Relaxed crystal structures

CuScS2 (R-3m), relaxed in r2SCAN:
{"group": "R-3m", "cell": {"a": 3.792, "c": 20.95}, "sites": [["Cu", "3a", 0, 0, 0], ["Sc", "3b", 0, 0, 0.5], ["S", "6c", 0, 0, 0.1011]]}

Ba3ZnS4 (Cmc21), relaxed in r2SCAN:
{"group": "Cmc2_1", "cell": {"a": 10.437, "b": 11.174, "c": 7.528}, "sites": [["Ba", "4a", 0, 0.2009, 0.513], ["Ba", "8b", 0.2746, 0.0336, 0.005], ["Zn", "4a", 0, 0.2567, 0.0134], ["S", "4a", 0, 0.4136, 0.2293], ["S", "4a", 0, 0.0604, 0.1617], ["S", "8b", 0.1864, 0.2747, 0.8322]]}

Na2ZnSiS4 (C2), relaxed in r2SCAN:
{"group": "C2", "cell": {"a": 8.292, "b": 8.724, "c": 5.96, "beta": 126.71}, "sites": [["Na", "2a", 0, 0.382, 0], ["Na", "2b", 0, 0.6033, 0.5], ["Zn", "2a", 0, -0.0152, 0], ["Si", "2b", 0, 0.0085, 0.5], ["S", "4c", 0.185, 0.1298, 0.8891], ["S", "4c", 0.1865, 0.8709, 0.442]]}

AgZnScS3 (R3m), relaxed in r2SCAN:
{"group": "R3m", "cell": {"a": 3.786, "c": 61.381}, "sites": [["Ag", "3a", 0, 0, 0], ["Ag", "3a", 0, 0, 0.8269], ["Zn", "3a", 0, 0, 0.7176], ["Zn", "3a", 0, 0, 0.2819], ["Sc", "3a", 0, 0, 0.4448], ["Sc", "3a", 0, 0, 0.5549], ["S", "3a", 0, 0, 0.0386], ["S", "3a", 0, 0, 0.7559], ["S", "3a", 0, 0, 0.1348], ["S", "3a", 0, 0, 0.8661], ["S", "3a", 0, 0, 0.2443], ["S", "3a", 0, 0, 0.9616]]}

AgZnScSe3 (R3m), relaxed in r2SCAN:
{"group": "R3m", "cell": {"a": 3.967, "c": 64.318}, "sites": [["Ag", "3a", 0, 0, 0], ["Ag", "3a", 0, 0, 0.8265], ["Zn", "3a", 0, 0, 0.7178], ["Zn", "3a", 0, 0, 0.2819], ["Sc", "3a", 0, 0, 0.4452], ["Sc", "3a", 0, 0, 0.5546], ["Se", "3a", 0, 0, 0.0386], ["Se", "3a", 0, 0, 0.7561], ["Se", "3a", 0, 0, 0.1355], ["Se", "3a", 0, 0, 0.8657], ["Se", "3a", 0, 0, 0.2441], ["Se", "3a", 0, 0, 0.9617]]}

YCuS2 (C2/m), relaxed in r2SCAN:
{"group": "C2/m", "cell": {"a": 7.096, "b": 4.027, "c": 6.461, "beta": 91.72}, "sites": [["Cu", "2a", 0, 0, 0], ["Y", "2d", 0.5, 0, 0.5], ["S", "4i", 0.1666, 0, 0.2792]]}

LuCuZnS3 (R3m), relaxed in r2SCAN:
{"group": "R3m", "cell": {"a": 3.858, "c": 58.014}, "sites": [["Cu", "3a", 0, 0, 0], ["Cu", "3a", 0, 0, 0.8217], ["Zn", "3a", 0, 0, 0.7154], ["Zn", "3a", 0, 0, 0.2837], ["Lu", "3a", 0, 0, 0.4476], ["Lu", "3a", 0, 0, 0.5518], ["S", "3a", 0, 0, 0.0368], ["S", "3a", 0, 0, 0.7562], ["S", "3a", 0, 0, 0.1411], ["S", "3a", 0, 0, 0.8604], ["S", "3a", 0, 0, 0.2438], ["S", "3a", 0, 0, 0.9633]]}

AgZnScS3 (R3m), relaxed in PBEsol:
{"group": "R3m", "cell": {"a": 3.759, "c": 60.412}, "sites": [["Ag", "3a", 0, 0, 0], ["Ag", "3a", 0, 0, 0.8258], ["Zn", "3a", 0, 0, 0.7179], ["Zn", "3a", 0, 0, 0.2816], ["Sc", "3a", 0, 0, 0.4456], ["Sc", "3a", 0, 0, 0.5541], ["S", "3a", 0, 0, 0.0387], ["S", "3a", 0, 0, 0.7565], ["S", "3a", 0, 0, 0.1356], ["S", "3a", 0, 0, 0.8651], ["S", "3a", 0, 0, 0.2437], ["S", "3a", 0, 0, 0.9615]]}

LuAgZnS3 (R3m), relaxed in r2SCAN:
{"group": "R3m", "cell": {"a": 3.88, "c": 61.6}, "sites": [["Ag", "3a", 0, 0, 0], ["Ag", "3a", 0, 0, 0.8262], ["Zn", "3a", 0, 0, 0.7164], ["Zn", "3a", 0, 0, 0.283], ["Lu", "3a", 0, 0, 0.4446], ["Lu", "3a", 0, 0, 0.555], ["S", "3a", 0, 0, 0.0385], ["S", "3a", 0, 0, 0.7547], ["S", "3a", 0, 0, 0.1355], ["S", "3a", 0, 0, 0.8653], ["S", "3a", 0, 0, 0.2455], ["S", "3a", 0, 0, 0.9618]]}
